Relaxed crystal structures

KZr4In3 (P-4m2), relaxed in r2SCAN+rVV10:
{"group": "P-4m2", "cell": {"a": 4.376, "c": 23.784}, "sites": [["Zr", "2g", 0, 0.5, -0.0001], ["In", "2e", 0, 0, 0.0965], ["Zr", "2f", 0.5, 0.5, 0.0953], ["Zr", "2g", 0, 0.5, 0.1911], ["Zr", "2g", 0, 0.5, 0.8095], ["In", "2e", 0, 0, 0.2891], ["In", "2f", 0.5, 0.5, 0.2909], ["K", "2g", 0, 0.5, 0.4118]]}

RbNi6In4 (P-3m1), relaxed in r2SCAN+rVV10:
{"group": "P-3m1", "cell": {"a": 5.233, "c": 16.803}, "sites": [["In", "2d", "1/3", "2/3", 0.0588], ["Ni", "6i", 0.8436, 0.1564, 0.0644], ["In", "2d", "1/3", "2/3", 0.8065], ["Ni", "6i", 0.1646, 0.8354, 0.1863], ["In", "2d", "1/3", "2/3", 0.3156], ["In", "2c", 0, 0, 0.3148], ["Rb", "2d", "1/3", "2/3", 0.5616]]}

CsRbNi9In11 (R3m), relaxed in r2SCAN+rVV10:
{"group": "R3m", "cell": {"a": 5.145, "c": 65.046}, "sites": [["In", "3a", 0, 0, 0], ["Ni", "9b", 0.5, 0.5, -0.0001], ["In", "3a", 0, 0, 0.367], ["In", "3a", 0, 0, 0.7003], ["In", "3a", 0, 0, 0.2995], ["In", "3a", 0, 0, 0.6328], ["Cs", "3a", 0, 0, 0.0767], ["In", "3a", 0, 0, 0.4541], ["In", "3a", 0, 0, 0.7875], ["Ni", "9b", 0.498, 0.502, 0.1547], ["In", "3a", 0, 0, 0.151], ["Rb", "3a", 0, 0, 0.9267], ["In", "3a", 0, 0, 0.2195], ["In", "3a", 0, 0, 0.553], ["Ni", "9b", 0.502, 0.498, 0.8524], ["In", "3a", 0, 0, 0.856]]}

CsRbNi9In11 (P-3m1), relaxed in r2SCAN+rVV10:
{"group": "P-3m1", "cell": {"a": 5.204, "c": 39.228}, "sites": [["Rb", "2d", "1/3", "2/3", 0.0261], ["Cs", "2d", "1/3", "2/3", 0.4692], ["In", "2c", 0, 0, 0.0794], ["In", "2c", 0, 0, 0.19], ["In", "2c", 0, 0, 0.2999], ["In", "2c", 0, 0, 0.4102], ["In", "2d", "1/3", "2/3", 0.9204], ["In", "2d", "1/3", "2/3", 0.81], ["In", "2d", "1/3", "2/3", 0.7001], ["In", "2d", "1/3", "2/3", 0.5897], ["In", "2d", "1/3", "2/3", 0.1344], ["In", "2d", "1/3", "2/3", 0.2449], ["In", "2d", "1/3", "2/3", 0.3558], ["Ni", "6i", 0.8334, 0.1666, 0.1353], ["Ni", "6i", 0.8333, 0.1667, 0.2449], ["Ni", "6i", 0.8333, 0.1667, 0.3545]]}
